Relaxed surfaces of Ni2Se (P4/nmm)

Miller indices refer to the conventional cell with roughly a = 3.6 Å, c = 5.8 Å. A slab's termination, or an adsorbate's site, needn't be the most stable one. Unless it was free, the lattice is the bulk crystal's, which may come from another functional.

A (110) slab (40 Ni and 20 Se atoms), relaxed in r2SCAN with the first 16 atoms held:
60
Lattice="7.7658 0 0 0.857 7.7184 0 0 0 26.9285" pbc="T T F"
Ni 0 0 12.169
Ni 6.039 1.93 12.169
Ni 4.311 3.859 12.169
Ni 2.584 5.789 12.169
Se 2.066 0.111 13.464
Ni 3.838 1.697 13.464
Ni 0.474 2.162 13.464
Se 2.246 3.748 13.464
Se 6.377 3.97 13.464
Ni 8.149 5.556 13.464
Ni 4.785 6.021 13.464
Se 6.557 7.607 13.464
Ni 0 0 14.759
Ni 6.039 1.93 14.759
Ni 4.311 3.859 14.759
Ni 2.584 5.789 14.759
Se 5.846 1.375 6.717
Se 6.517 5.382 7.151
Ni 7.832 1.341 7.864
Ni 5.978 3.321 7.9
Se 2.04 0.028 8.033
Se 2.377 3.925 8.045
Ni 0.775 5.709 8.128
Ni 4.167 1.362 8.272
Ni 6.794 7.392 8.286
Ni 8.084 3.471 9.045
Ni 2.151 1.897 9.421
Ni 2.808 5.819 9.396
Ni 6.441 5.201 9.51
Ni 4.124 3.645 9.592
Ni 6.188 1.753 9.678
Ni 1.079 7.55 9.738
Se 4.098 1.641 10.822
Se 4.606 5.735 10.795
Ni 6.33 7.35 10.923
Se 0.338 1.968 10.954
Ni 1.894 3.783 10.998
Se 8.232 5.688 10.99
Ni 2.417 0.076 15.931
Se 4.702 5.89 15.939
Se 3.974 1.891 15.975
Ni 6.604 4.228 16.005
Se 7.979 2.218 16.106
Se 8.329 5.842 16.134
Ni 4.09 4.028 17.191
Ni 0.188 0.214 17.337
Ni 5.89 2.106 17.251
Ni 6.493 6.377 17.419
Ni 2.161 1.962 17.508
Ni 2.361 5.759 17.532
Ni 3.993 0.388 17.883
Ni 6.14 4.186 18.643
Ni 7.91 2.497 18.657
Ni 4.394 5.869 18.801
Se 2.271 3.831 18.896
Se 2.792 7.653 18.884
Ni 6.099 0.538 19.029
Ni 4.245 2.518 19.065
Se 6.417 6.196 19.778
Se 6.232 2.484 20.211
